Relaxed crystal structures

BaMg2As2 (P-3m1), relaxed in HSEsol:
{"group": "P-3m1", "cell": {"a": 4.455, "c": 7.662}, "sites": [["Ba", "1a", 0, 0, 0], ["Mg", "2d", "1/3", "2/3", 0.3765], ["As", "2d", "1/3", "2/3", 0.7281]]}

BaZn2As2 (I4/mmm), relaxed in HSEsol:
{"group": "I4/mmm", "cell": {"a": 4.08, "c": 13.459}, "sites": [["Ba", "2a", 0, 0, 0], ["Zn", "4d", 0, 0.5, 0.25], ["As", "4e", 0, 0, 0.3633]]}

BaAgAs (P63/mmc), relaxed in HSEsol:
{"group": "P6_3/mmc", "cell": {"a": 4.578, "c": 8.872}, "sites": [["Ba", "2a", 0, 0, 0], ["Ag", "2d", "1/3", "2/3", 0.75], ["As", "2c", "1/3", "2/3", 0.25]]}

BaMg2As2 (I4/mmm), relaxed in HSEsol:
{"group": "I4/mmm", "cell": {"a": 4.297, "c": 13.583}, "sites": [["Ba", "2a", 0, 0, 0], ["Mg", "4d", 0, 0.5, 0.25], ["As", "4e", 0, 0, 0.3649]]}

BaAg2As4 (I4/mmm), relaxed in HSEsol:
{"group": "I4/mmm", "cell": {"a": 7.684, "c": 6.027}, "sites": [["Ba", "2a", 0, 0, 0], ["Ag", "4d", 0, 0.5, 0.25], ["As", "8j", 0.2756, 0.5, 0]]}

NaBaAs (P63/mmc), relaxed in HSEsol:
{"group": "P6_3/mmc", "cell": {"a": 4.933, "c": 8.345}, "sites": [["Ba", "2a", 0, 0, 0], ["Na", "2d", "1/3", "2/3", 0.75], ["As", "2c", "1/3", "2/3", 0.25]]}

BaCd2As2 (I4/mmm), relaxed in HSEsol:
{"group": "I4/mmm", "cell": {"a": 4.307, "c": 13.777}, "sites": [["Ba", "2a", 0, 0, 0], ["Cd", "4d", 0, 0.5, 0.25], ["As", "4e", 0, 0, 0.3751]]}

BaMg5As4 (I-4m2), relaxed in HSEsol:
{"group": "I-4m2", "cell": {"a": 4.316, "c": 26.186}, "sites": [["Ba", "2a", 0, 0, 0], ["Mg", "2c", 0, 0.5, 0.25], ["Mg", "4f", 0, 0.5, 0.1283], ["Mg", "4f", 0, 0.5, 0.8665], ["As", "4e", 0, 0, 0.1889], ["As", "4e", 0, 0, 0.4289]]}

BaAg2As2 (I4/mmm), relaxed in HSEsol:
{"group": "I4/mmm", "cell": {"a": 4.555, "c": 10.898}, "sites": [["Ba", "2a", 0, 0, 0], ["Ag", "4d", 0, 0.5, 0.25], ["As", "4e", 0, 0, 0.384]]}

Na2BaAs2 (I4/mmm), relaxed in HSEsol:
{"group": "I4/mmm", "cell": {"a": 4.64, "c": 12.233}, "sites": [["Ba", "2a", 0, 0, 0], ["Na", "4d", 0, 0.5, 0.25], ["As", "4e", 0, 0, 0.3988]]}

BaAuAs (P63/mmc), relaxed in HSEsol:
{"group": "P6_3/mmc", "cell": {"a": 4.518, "c": 9.009}, "sites": [["Ba", "2a", 0, 0, 0], ["Au", "2d", "1/3", "2/3", 0.75], ["As", "2c", "1/3", "2/3", 0.25]]}

BaMg2As2 (I4/mmm), relaxed in HSE06:
{"group": "I4/mmm", "cell": {"a": 4.331, "c": 13.758}, "sites": [["Ba", "2a", 0, 0, 0], ["Mg", "4d", 0, 0.5, 0.25], ["As", "4e", 0, 0, 0.3638]]}

BaMg2As2 (P-3m1), relaxed in HSE06:
{"group": "P-3m1", "cell": {"a": 4.488, "c": 7.735}, "sites": [["Ba", "1a", 0, 0, 0], ["Mg", "2d", "1/3", "2/3", 0.377], ["As", "2d", "1/3", "2/3", 0.7267]]}
